Relaxed surfaces of Pb2Sc12N8S3 (P-6m2)

Miller indices refer to the conventional cell with roughly a = 3.3 Å, c = 38.6 Å. A slab's termination, or an adsorbate's site, needn't be the most stable one. Unless it was free, the lattice is the bulk crystal's, which may come from another functional.

A (0001) slab (8 N, 2 Pb, 3 S and 12 Sc atoms), relaxed in r2SCAN:
25
Lattice="3.2956 0 0 -1.6478 2.8541 0 0 0 50.3321" pbc="T T F"
Pb 0 0 7.306
Sc 0 1.903 10.01
N 1.648 0.951 11.147
Sc 0 0 12.464
N 0 1.903 13.795
Sc 1.648 0.951 14.92
S 0 0 16.701
Sc 1.648 0.951 18.483
N 0 1.903 19.607
Sc 0 0 20.933
N 1.648 0.951 22.259
Sc 0 1.903 23.383
S 0 0 25.166
Sc 0 1.903 26.949
N 1.648 0.951 28.073
Sc 0 0 29.399
N 0 1.903 30.725
Sc 1.648 0.951 31.849
S 0 0 33.631
Sc 1.648 0.951 35.412
N 0 1.903 36.537
Sc 0 0 37.868
N 1.648 0.951 39.185
Sc 0 1.903 40.322
Pb 0 0 43.027

A (10-10) slab (32 N, 8 Pb, 12 S and 48 Sc atoms), relaxed in r2SCAN with the first 50 atoms held:
100
Lattice="3.2956 0 0 0 38.655 0 0 0 29.1703" pbc="T T F"
N 1.648 5.309 12.207
Sc 1.648 9.076 12.207
Sc 1.648 12.644 12.207
N 1.648 16.421 12.207
N 1.648 22.234 12.207
Sc 1.648 26.011 12.207
Sc 1.648 29.579 12.207
N 1.648 33.346 12.207
Pb 0 1.611 13.158
Sc 0 6.625 13.158
S 0 10.865 13.158
Sc 0 15.094 13.158
S 0 19.328 13.158
Sc 0 23.561 13.158
S 0 27.79 13.158
Sc 0 32.03 13.158
Pb 0 37.044 13.158
Sc 1.648 4.184 14.109
N 1.648 7.963 14.109
N 1.648 13.769 14.109
Sc 1.648 17.544 14.109
Sc 1.648 21.111 14.109
N 1.648 24.886 14.109
N 1.648 30.692 14.109
Sc 1.648 34.471 14.109
N 0 5.309 15.061
Sc 0 9.076 15.061
Sc 0 12.644 15.061
N 0 16.421 15.061
N 0 22.234 15.061
Sc 0 26.011 15.061
Sc 0 29.579 15.061
N 0 33.346 15.061
Pb 1.648 1.611 16.012
Sc 1.648 6.625 16.012
S 1.648 10.865 16.012
Sc 1.648 15.094 16.012
S 1.648 19.328 16.012
Sc 1.648 23.561 16.012
S 1.648 27.79 16.012
Sc 1.648 32.03 16.012
Pb 1.648 37.044 16.012
Sc 0 4.184 16.964
N 0 7.963 16.964
N 0 13.769 16.964
Sc 0 17.544 16.964
Sc 0 21.111 16.964
N 0 24.886 16.964
N 0 30.692 16.964
Sc 0 34.471 16.964
Pb 0 1.793 7.167
Pb 0 36.862 7.167
S 0 19.328 7.301
Sc 1.648 4.345 8.532
Sc 1.648 17.626 8.49
Sc 1.648 21.029 8.49
Sc 1.648 34.31 8.532
N 0 5.357 9.441
N 0 16.506 9.401
N 0 22.149 9.401
N 0 33.298 9.441
Pb 1.648 1.625 10.022
Pb 1.648 37.03 10.022
S 1.648 19.328 10.313
Sc 1.648 6.625 10.506
Sc 1.648 15.138 10.466
Sc 1.648 23.517 10.466
Sc 1.648 32.03 10.506
Sc 0 4.123 11.272
N 0 7.943 11.348
N 0 13.807 11.316
Sc 0 17.573 11.298
Sc 0 21.082 11.298
N 0 24.848 11.316
N 0 30.712 11.348
Sc 0 34.532 11.272
N 1.648 5.349 17.841
N 1.648 33.306 17.841
Sc 1.648 9.108 17.871
Sc 1.648 12.617 17.873
N 1.648 16.381 17.854
N 1.648 22.274 17.854
Sc 1.648 26.038 17.873
Sc 1.648 29.547 17.871
Sc 0 6.676 18.699
Sc 0 15.051 18.704
Sc 0 23.604 18.704
Sc 0 31.979 18.699
S 0 10.865 18.859
S 0 27.79 18.859
N 1.648 8.046 19.77
N 1.648 13.686 19.77
N 1.648 24.969 19.77
N 1.648 30.609 19.77
Sc 0 9.16 20.68
Sc 0 12.566 20.682
Sc 0 26.089 20.682
Sc 0 29.495 20.68
S 1.648 10.866 21.87
S 1.648 27.789 21.87

A (10-11) slab (32 N, 8 Pb, 12 S and 48 Sc atoms), relaxed in r2SCAN with the first 66 atoms held:
100
Lattice="3.2956 0 0 1.6478 38.7602 0 0 0 31.0592" pbc="T T F"
N 3.296 7.661 11.713
N 3.296 33.115 11.684
Sc 1.648 23.287 11.913
N 3.296 13.451 12.14
Sc 3.296 17.216 12.418
N 1.648 4.944 12.466
Sc 1.648 31.733 12.536
Sc 1.648 8.701 12.743
Sc 3.296 20.774 12.681
Pb 1.648 36.733 12.905
Sc 1.648 12.259 13.006
N 3.296 24.539 12.959
Pb 3.296 1.187 13.143
N 1.648 16.026 13.284
N 3.296 30.329 13.386
Sc 3.296 6.187 13.512
N 1.648 21.824 13.712
Sc 3.296 34.098 13.665
S 3.296 10.415 13.824
Sc 1.648 25.591 13.991
Sc 3.296 14.633 14.135
Sc 1.648 3.682 14.281
Sc 1.648 29.149 14.253
S 3.296 18.855 14.447
N 1.648 32.905 14.531
N 1.648 7.451 14.559
Sc 3.296 23.077 14.759
N 1.648 13.241 14.987
S 3.296 27.294 15.07
N 3.296 4.734 15.312
Sc 1.648 17.006 15.265
Sc 3.296 31.523 15.382
Sc 1.648 20.564 15.527
Sc 3.296 8.491 15.59
N 1.648 24.328 15.805
Pb 3.296 36.523 15.752
Sc 3.296 12.049 15.852
Pb 1.648 0.977 15.989
N 3.296 15.816 16.131
N 1.648 30.118 16.233
Sc 1.648 5.976 16.358
Sc 1.648 33.887 16.511
N 3.296 21.613 16.559
S 1.648 10.205 16.67
Sc 3.296 25.38 16.837
Sc 1.648 14.423 16.982
Sc 3.296 3.472 17.127
Sc 3.296 28.938 17.1
S 1.648 18.645 17.293
N 3.296 7.241 17.405
N 3.296 32.695 17.377
Sc 1.648 22.866 17.605
N 3.296 13.031 17.833
S 1.648 27.084 17.917
Sc 3.296 16.796 18.111
N 1.648 4.524 18.159
Sc 1.648 31.313 18.229
Sc 1.648 8.281 18.436
Sc 3.296 20.353 18.374
Pb 1.648 36.313 18.598
Sc 1.648 11.839 18.699
N 3.296 24.118 18.652
N 1.648 15.606 18.977
N 3.296 29.908 19.079
Sc 3.296 5.766 19.204
Sc 3.296 33.677 19.357
Pb 3.296 2.004 7.088
S 3.296 19.274 8.575
Sc 1.648 4.294 8.701
Sc 1.648 17.492 9.642
N 3.296 5.186 9.736
Pb 1.648 1.413 9.94
Sc 1.648 20.88 9.87
Pb 3.296 36.886 9.922
N 3.296 16.308 10.464
N 3.296 21.984 10.846
Sc 1.648 6.402 10.856
Sc 1.648 34.285 10.946
Sc 3.296 3.827 11.445
Sc 1.648 14.847 11.434
S 1.648 19.068 11.589
N 1.648 21.444 19.347
S 3.296 9.991 19.53
Sc 1.648 25.197 19.642
Sc 3.296 14.21 19.683
Sc 1.648 28.693 19.9
N 1.648 32.43 20.146
N 1.648 7.081 20.274
Sc 3.296 22.709 20.293
N 1.648 12.752 20.653
S 3.296 26.871 20.755
Sc 3.296 31.055 20.909
Sc 3.296 8.178 21.249
Sc 3.296 11.569 21.475
N 1.648 23.99 21.457
N 1.648 29.614 21.873
Sc 3.296 25.04 22.448
S 1.648 9.789 22.543
Sc 3.296 28.433 22.699
S 1.648 26.646 23.759
